Relaxed structures: R-3 NaBiO3(0001) on Pnma YScO3(110)

2 cells of NaBiO3(0001) on 1 of YScO3(110), with [1-210] along [001]; the film is strained by +0.8% and −2.9% in the plane and +0.9% along its normal. The learned potential PET-MAD placed the film on the substrate, for up to three pairs of terminations. DFT then relaxed up to 6 Å on each side of the interface, with the rest of the substrate held and the rest of the film rigid, and the same atoms of each slab alone.

The interface (16 Bi, 16 Na, 96 O, 16 Sc and 16 Y atoms), relaxed in r2SCAN+rVV10:
160
Lattice="5.4169 0 0 0 9.7409 0 0 0 53.76" pbc="T T F"
Y 5.351 0.507 7.175
O 3.27 0.289 7.342
O 0.87 8.279 7.262
O 4.695 2.626 7.676
Sc 2.883 2.087 8.342
Sc 0.089 6.872 8.372
O 1.099 0.922 8.931
Y 2.494 8.783 9.05
O 2.053 3.748 9.128
O 4.571 5.413 9.456
O 1.664 6.723 9.507
O 4.662 8.279 9.568
Y 5.416 3.352 9.66
O 3.737 1.365 9.999
Sc 2.766 5.18 10.43
Sc 0 0.304 10.647
O 1.646 8.969 11.148
Y 0.113 6.918 11.433
O 0.691 2.084 11.472
O 3.753 3.736 11.65
O 1.099 4.944 11.76
Y 2.809 1.744 12.021
O 3.413 6.603 11.956
O 4.366 9.477 12.293
Sc 0 3.511 12.85
Sc 2.708 8.382 12.85
O 1.025 7.305 13.43
O 2.006 0.429 13.743
Y 2.606 5.322 13.713
O 4.392 2.051 13.96
O 1.683 3.296 14.054
Y 5.314 0.025 14.302
O 4.715 4.917 14.271
O 3.734 7.782 14.584
Sc 2.708 1.835 15.164
Sc 0 6.705 15.164
O 1.683 5.629 15.744
Y 0.102 3.646 16.026
O 0.702 8.494 16.057
O 3.734 0.374 16.274
O 1.025 1.619 16.368
O 3.41 3.241 16.585
Y 2.811 8.089 16.616
O 4.392 6.106 16.898
Sc 0 0.159 17.478
Sc 2.708 5.029 17.478
O 1.025 3.952 18.058
Y 2.606 1.969 18.34
O 2.006 6.817 18.371
O 4.392 8.439 18.588
O 1.683 9.684 18.682
O 4.715 1.565 18.899
Y 5.314 6.413 18.93
O 3.734 4.43 19.212
Sc 0 3.353 19.792
Sc 2.708 8.223 19.792
O 1.65 2.253 20.357
Y 0.096 0.253 20.601
O 0.699 5.136 20.694
O 3.806 6.807 20.904
O 1.051 7.996 21.006
Y 2.82 4.816 21.203
O 3.397 9.656 21.169
O 4.339 2.735 21.466
Sc 2.694 1.683 22.025
Sc 0.066 6.551 22.228
O 1.001 0.639 22.627
O 1.963 3.48 23.026
Y 2.72 8.387 22.953
O 4.373 4.991 23.095
O 1.879 6.323 23.211
Y 5.219 2.921 23.502
O 4.76 7.978 23.547
O 3.796 1.031 23.751
Sc 2.816 4.836 24.245
Sc 0.156 9.67 24.285
O 1.966 9.069 24.946
O 0.629 1.763 25.238
O 3.673 3.404 25.282
Y 2.67 1.442 25.649
Na 2.515 7.93 26.723
Na 5.288 3.177 26.826
O 1.55 6.092 27.544
O 4.333 5.051 27.61
O 4.66 8.027 27.588
O 1.742 0.188 27.744
O 4.204 1.325 27.687
O 1.952 3 27.754
Bi 2.62 4.741 28.712
Bi 5.34 9.631 28.707
Bi 5.327 6.425 28.85
Bi 2.632 1.544 29.15
O 0.965 4.983 29.994
O 3.58 6.171 29.983
O 0.63 8.068 29.951
O 3.729 0.064 30.108
O 0.819 1.267 30.107
O 3.318 3.254 30.111
Na 5.381 3.205 31.099
Na 2.652 7.986 31.066
Na 2.637 4.842 31.906
Na 5.335 9.695 31.933
O 4.439 1.86 32.935
O 1.586 3.023 32.947
O 1.73 6.73 32.935
O 4.295 7.893 32.947
O 4.688 4.725 32.955
O 1.98 9.595 32.955
Bi 2.662 1.553 33.966
Bi 5.37 6.423 33.966
Bi 5.374 3.218 34.32
Bi 2.666 8.088 34.32
O 3.348 0.046 35.332
O 1.032 1.746 35.337
O 3.596 2.91 35.349
O 0.64 4.917 35.332
O 3.741 6.616 35.337
O 0.888 7.78 35.349
Na 2.684 4.813 36.358
Na 5.392 9.683 36.358
Na 2.643 1.582 37.185
Na 5.352 6.453 37.185
O 4.688 1.478 38.211
O 1.73 3.483 38.192
O 4.295 4.646 38.204
O 1.98 6.348 38.211
O 4.439 8.354 38.192
O 1.586 9.517 38.204
Bi 5.37 3.176 39.222
Bi 2.662 8.047 39.222
Bi 2.666 4.842 39.577
Bi 5.374 9.712 39.577
O 0.64 1.67 40.588
O 3.741 3.369 40.594
O 0.888 4.533 40.606
O 3.348 6.54 40.588
O 1.032 8.239 40.594
O 3.596 9.404 40.606
Na 2.684 1.566 41.614
Na 5.392 6.436 41.614
Na 5.354 3.224 42.452
Na 2.645 8.094 42.452
O 1.715 0.219 43.495
O 4.334 1.407 43.494
O 1.994 3.163 43.5
O 4.424 5.09 43.495
O 1.626 6.278 43.494
O 4.703 8.034 43.5
Bi 2.673 4.823 44.606
Bi 5.381 9.694 44.606
Bi 2.676 1.618 44.782
Bi 5.384 6.489 44.782
O 3.713 0.176 45.877
O 0.939 1.355 45.88
O 3.339 3.261 45.886
O 1.004 5.046 45.877
O 3.647 6.225 45.88
O 0.631 8.131 45.886
Na 0.003 3.221 46.665
Na 2.711 8.092 46.665

The strained slab of R-3 NaBiO3(0001) alone (16 Bi, 16 Na and 48 O atoms), relaxed in r2SCAN+rVV10:
80
Lattice="5.4169 0 0 0 9.7409 0 0 0 33.6" pbc="T T F"
Na 5.314 3.178 6.912
Na 2.605 8.049 6.912
O 1.672 0.178 7.684
O 4.313 1.351 7.688
O 1.98 3.14 7.68
O 4.381 5.048 7.684
O 1.605 6.222 7.688
O 4.689 8.01 7.68
Bi 2.644 4.782 8.783
Bi 5.353 9.652 8.783
Bi 2.646 1.576 8.958
Bi 5.354 6.447 8.958
O 3.692 0.122 10.07
O 0.898 1.314 10.069
O 3.325 3.231 10.064
O 0.983 4.993 10.07
O 3.606 6.185 10.069
O 0.616 8.102 10.064
Na 5.378 3.177 11.112
Na 2.67 8.047 11.112
Na 2.635 4.842 11.96
Na 5.344 9.712 11.96
O 4.444 1.87 12.961
O 1.591 3.032 12.973
O 4.693 4.735 12.98
O 1.735 6.74 12.961
O 4.299 7.903 12.973
O 1.985 9.605 12.98
Bi 2.667 1.563 13.991
Bi 5.375 6.433 13.991
Bi 5.379 3.228 14.346
Bi 2.671 8.098 14.346
O 3.353 0.056 15.357
O 1.037 1.755 15.363
O 3.601 2.92 15.375
O 0.644 4.926 15.357
O 3.745 6.626 15.363
O 0.893 7.79 15.375
Na 2.688 4.822 16.383
Na 5.397 9.693 16.383
Na 2.648 1.592 17.21
Na 5.356 6.463 17.21
O 4.693 1.488 18.236
O 1.735 3.493 18.217
O 4.299 4.656 18.229
O 1.985 6.358 18.236
O 4.444 8.364 18.217
O 1.591 9.526 18.229
Bi 5.375 3.186 19.247
Bi 2.667 8.056 19.247
Bi 2.671 4.851 19.602
Bi 5.379 9.722 19.602
O 0.644 1.679 20.613
O 3.745 3.379 20.619
O 0.893 4.543 20.631
O 3.353 6.55 20.613
O 1.037 8.249 20.619
O 3.601 9.414 20.631
Na 2.688 1.576 21.639
Na 5.397 6.446 21.639
Na 5.358 3.233 22.478
Na 2.65 8.104 22.478
O 1.72 0.229 23.521
O 4.339 1.417 23.519
O 1.999 3.173 23.526
O 4.429 5.099 23.521
O 1.63 6.287 23.519
O 4.707 8.044 23.526
Bi 2.677 4.833 24.632
Bi 5.386 9.703 24.632
Bi 2.68 1.628 24.807
Bi 5.389 6.498 24.807
O 3.717 0.185 25.902
O 0.944 1.364 25.906
O 3.344 3.271 25.912
O 1.009 5.056 25.902
O 3.652 6.235 25.906
O 0.635 8.141 25.912
Na 0.007 3.231 26.691
Na 2.716 8.101 26.691

The interface (16 Bi, 16 Na, 96 O, 16 Sc and 16 Y atoms), relaxed in r2SCAN+rVV10:
160
Lattice="5.4169 0 0 0 9.7409 0 0 0 53.76" pbc="T T F"
O 0.704 5.636 7.061
Y 2.659 5.24 7.628
O 3.444 7.277 7.593
O 3.901 3.228 7.772
Sc 5.254 6.801 8.311
Sc 2.573 2.067 8.591
O 1.339 0.5 8.81
O 1.793 3.787 9.281
Y 2.679 8.495 9.292
O 4.268 5.472 9.544
O 1.553 6.61 9.646
Y 5.088 3.46 9.706
O 4.783 8.318 9.807
O 3.813 1.438 10.014
Sc 0.12 0.326 10.569
Sc 2.597 5.182 10.744
O 1.699 8.982 11.304
O 0.749 2.133 11.46
Y 0.076 7.031 11.538
O 3.719 3.709 11.75
O 1.009 5.007 11.98
Y 2.847 1.656 12.121
O 3.377 6.596 12.088
O 4.395 9.485 12.371
Sc 0 3.511 12.979
Sc 2.708 8.382 12.979
O 1.025 7.305 13.559
Y 2.606 5.322 13.841
O 2.006 0.429 13.872
O 4.392 2.051 14.089
O 1.683 3.296 14.183
Y 5.314 0.025 14.431
O 4.715 4.917 14.4
O 3.734 7.782 14.713
Sc 2.708 1.835 15.293
Sc 0 6.705 15.293
O 1.683 5.629 15.873
Y 0.102 3.646 16.155
O 0.702 8.494 16.186
O 3.734 0.374 16.403
O 1.025 1.619 16.497
O 3.41 3.241 16.714
Y 2.811 8.089 16.745
O 4.392 6.106 17.027
Sc 0 0.159 17.607
Sc 2.708 5.029 17.607
O 1.025 3.952 18.187
Y 2.606 1.969 18.469
O 2.006 6.817 18.5
O 4.392 8.439 18.717
O 1.683 9.684 18.811
O 4.715 1.565 19.028
Y 5.314 6.413 19.059
O 3.734 4.43 19.341
Sc 0 3.353 19.921
Sc 2.708 8.223 19.921
O 1.693 2.259 20.541
Y 0.137 0.329 20.774
O 0.631 5.126 20.84
O 3.695 6.751 20.957
O 0.998 8.014 21.131
Y 2.761 4.707 21.336
O 3.466 9.591 21.442
O 4.406 2.703 21.568
Sc 5.281 6.565 22.225
Sc 2.837 1.651 22.339
O 1.146 0.515 22.876
O 2.075 3.396 23.109
Y 2.439 8.236 23.148
O 4.182 5.085 23.155
O 1.573 6.248 23.301
Y 5.371 3.278 23.51
O 4.563 7.99 23.694
O 4.121 1.511 24.077
Sc 5.362 9.693 24.341
Sc 2.539 4.972 24.513
O 1.328 8.524 25.122
O 0.673 4.53 25.264
O 3.355 6.299 25.654
Y 0.033 6.601 25.661
Na 2.769 8.269 26.807
Na 0.133 3.378 27.056
O 4.518 1.505 27.635
O 2.29 3.407 27.637
O 1.897 0.416 27.712
O 4.914 8.156 27.742
O 1.703 6.53 27.812
O 4.71 5.322 27.854
Bi 0.158 0.139 28.776
Bi 2.86 5.057 28.753
Bi 2.877 1.828 28.947
Bi 0.151 6.694 29.232
O 1.107 1.594 30.039
O 3.572 3.497 30.029
O 3.924 0.382 30.075
O 1.256 5.198 30.174
O 3.747 6.446 30.164
O 0.808 8.413 30.193
Na 0.173 3.398 31.15
Na 2.887 8.36 31.176
Na 0.14 0.253 31.986
Na 2.848 5.099 31.994
O 2.196 0.134 33.026
O 4.655 2.139 33.007
O 1.803 3.302 33.019
O 4.905 5.005 33.026
O 1.947 7.01 33.007
O 4.511 8.173 33.019
Bi 2.878 1.832 34.037
Bi 0.17 6.703 34.037
Bi 0.174 3.498 34.392
Bi 2.882 8.368 34.392
O 3.564 0.326 35.403
O 1.249 2.025 35.409
O 3.813 3.189 35.421
O 0.856 5.196 35.403
O 3.957 6.896 35.409
O 1.105 8.06 35.421
Na 0.192 0.222 36.429
Na 2.9 5.092 36.429
Na 2.859 1.862 37.257
Na 0.151 6.732 37.257
O 1.803 0.055 38.275
O 4.905 1.758 38.282
O 1.947 3.763 38.263
O 4.511 4.926 38.275
O 2.196 6.628 38.282
O 4.655 8.633 38.263
Bi 0.17 3.456 39.294
Bi 2.878 8.326 39.294
Bi 0.174 0.251 39.648
Bi 2.882 5.121 39.648
O 0.856 1.949 40.66
O 3.957 3.649 40.665
O 1.105 4.813 40.677
O 3.564 6.82 40.66
O 1.249 8.519 40.665
O 3.813 9.684 40.677
Na 2.9 1.845 41.685
Na 0.192 6.716 41.685
Na 0.153 3.503 42.524
Na 2.862 8.373 42.524
O 1.932 0.499 43.567
O 4.55 1.687 43.565
O 2.211 3.443 43.572
O 4.64 5.369 43.567
O 1.842 6.557 43.565
O 4.919 8.313 43.572
Bi 0.181 0.232 44.678
Bi 2.889 5.103 44.678
Bi 2.892 1.898 44.853
Bi 0.184 6.768 44.853
O 3.929 0.455 45.949
O 1.221 5.326 45.949
O 1.155 1.634 45.952
O 3.555 3.541 45.958
O 3.864 6.505 45.952
O 0.847 8.411 45.958
Na 0.219 3.501 46.737
Na 2.928 8.371 46.737
